Relaxed crystal structures

ScO (Pmmn), relaxed in r2SCAN:
{"group": "Pmmn", "origin": 2, "cell": {"a": 3.446, "b": 10.207, "c": 4.911}, "sites": [["Sc", "2a", 0.25, 0.25, 0.1835], ["Sc", "4e", 0.25, 0.5732, 0.273], ["O", "2b", 0.25, 0.75, 0.0457], ["O", "4e", 0.25, 0.1079, 0.49]]}

Sc4O3 (I4/mmm), no spin, relaxed in r2SCAN:
{"group": "I4/mmm", "cell": {"a": 4.415, "c": 9.178}, "sites": [["Sc", "4c", 0, 0.5, 0], ["Sc", "4e", 0, 0, 0.2608], ["O", "2b", 0, 0, 0.5], ["O", "4d", 0, 0.5, 0.25]]}

Sc20O19 (I4/m), relaxed in r2SCAN:
{"group": "I4/m", "cell": {"a": 9.954, "c": 8.896}, "sites": [["Sc", "4c", 0, 0.5, 0], ["Sc", "4e", 0, 0, 0.253], ["Sc", "8h", 0.1017, 0.1978, 0], ["Sc", "8h", 0.3025, 0.6003, 0], ["Sc", "16i", 0.0985, 0.7056, 0.2526], ["O", "2a", 0, 0, 0], ["O", "4d", 0, 0.5, 0.25], ["O", "8h", 0.098, 0.6993, 0], ["O", "8h", 0.1943, 0.3988, 0], ["O", "16i", 0.1019, 0.2057, 0.2462]]}

Sc16O15 (R-3m), relaxed in r2SCAN:
{"group": "R-3m", "cell": {"a": 6.297, "c": 30.786}, "sites": [["Sc", "6c", 0, 0, 0.1256], ["Sc", "6c", 0, 0, 0.3765], ["Sc", "18h", 0.1659, 0.8341, 0.2091], ["Sc", "18h", 0.167, 0.833, 0.9581], ["O", "3a", 0, 0, 0], ["O", "6c", 0, 0, 0.2506], ["O", "9d", 0.5, 0, 0.5], ["O", "9e", 0.5, 0, 0], ["O", "18h", 0.1632, 0.8368, 0.0827]]}

Sc4O5 (I4/m), relaxed in r2SCAN:
{"group": "I4/m", "cell": {"a": 6.948, "c": 4.333}, "sites": [["Sc", "8h", 0.1057, 0.2914, 0], ["O", "2a", 0, 0, 0], ["O", "8h", 0.1848, 0.6022, 0]]}
